Relaxed structures: P4/nmm BiOI(001) on P63/mmc MoSe2(0001)

3 cells of BiOI(001) on 5 of MoSe2(0001), with [110] along [1-100]; the film is strained by +1.5% and −2.4% in the plane and +1.4% along its normal. The learned potential PET-MAD placed the film on the substrate, for up to three pairs of terminations. DFT then relaxed up to 6 Å on each side of the interface, with the rest of the substrate held and the rest of the film rigid, and the same atoms of each slab alone.

The strained slab of P4/nmm BiOI(001) alone (12 Bi, 12 I and 12 O atoms), relaxed in r2SCAN+rVV10:
36
Lattice="0 5.733 0 -8.2749 -2.8665 0 0 0 28.8" pbc="T T F"
I -7.022 -2.417 6.623
I -4.26 0.447 6.623
I -1.505 3.317 6.623
Bi -7.022 0.463 8.495
Bi -1.506 0.463 8.496
Bi -4.266 3.33 8.496
O -5.646 -0.976 9.721
O -2.886 -0.976 9.719
O -5.645 1.891 9.72
O -2.888 1.891 9.722
O -0.129 1.889 9.719
O -0.127 4.756 9.721
Bi -7.024 -2.404 10.945
Bi -4.265 0.463 10.945
Bi -1.507 3.329 10.945
I -7.025 0.453 12.801
I -1.509 0.453 12.801
I -4.267 3.32 12.801
I -7.024 -2.407 16
I -4.266 0.459 16
I -1.508 3.326 16
Bi -7.03 0.46 17.855
Bi -1.514 0.459 17.855
Bi -4.272 3.326 17.855
O -5.648 -0.977 19.083
O -2.89 -0.976 19.079
O -5.649 1.89 19.079
O -2.89 1.89 19.083
O -0.132 1.89 19.079
O -0.132 4.756 19.083
Bi -7.027 -2.405 20.305
Bi -4.269 0.461 20.305
Bi -1.51 3.328 20.305
I -7.025 0.451 22.177
I -1.509 0.451 22.177
I -4.267 3.318 22.177
